Relaxed surfaces of HfN2Zr2 (P-3m1)

Miller indices refer to the conventional cell with roughly a = 3.2 Å, c = 7.9 Å. A slab's termination, or an adsorbate's site, needn't be the most stable one. Unless it was free, the lattice is the bulk crystal's, which may come from another functional.

A (0001) slab (HfN2Zr2), relaxed in RPBE:
5
Lattice="3.2298 0 0 -1.6149 2.7971 0 0 0 20.3924" pbc="T T F"
Zr 1.615 0.932 7.536
N 0 1.865 8.922
Hf 0 0 10.196
N 1.615 0.932 11.47
Zr 0 1.865 12.857

A (0001) slab with CO added as an adsorbate (CHf3N6OZr6), relaxed in RPBE with the first 9 atoms held:
17
Lattice="0 5.5942 0 -4.8447 2.7971 0 0 0 20.3924" pbc="T T F"
Zr -1.615 0.932 6.286
Zr -3.23 3.729 6.286
Zr 0 3.729 6.286
N -3.23 1.865 7.672
N 0 1.865 7.672
N -1.615 4.662 7.672
Hf 0 0 8.946
Hf -1.615 2.797 8.946
Hf -3.23 5.594 8.946
N -1.622 0.962 10.262
N -3.201 3.713 10.27
N -0.03 3.721 10.262
Zr -3.219 1.885 11.659
Zr -0.069 1.904 11.728
Zr -1.627 4.642 11.659
C -1.549 2.759 12.952
O -2.699 3.423 13.264

A (0001) slab with CO added as an adsorbate (CHf3N6OZr6), relaxed in RPBE with the first 9 atoms held:
17
Lattice="0 5.5942 0 -4.8447 2.7971 0 0 0 20.3924" pbc="T T F"
Zr -1.615 0.932 6.286
Zr -3.23 3.729 6.286
Zr 0 3.729 6.286
N -3.23 1.865 7.672
N 0 1.865 7.672
N -1.615 4.662 7.672
Hf 0 0 8.946
Hf -1.615 2.797 8.946
Hf -3.23 5.594 8.946
N -1.615 0.956 10.205
N -3.218 3.723 10.233
N -0.012 3.723 10.233
Zr -4.838 4.652 11.638
Zr -3.236 7.449 11.637
Zr -1.615 4.765 11.771
C -1.615 6.474 13.022
O -1.615 2.249 13.176
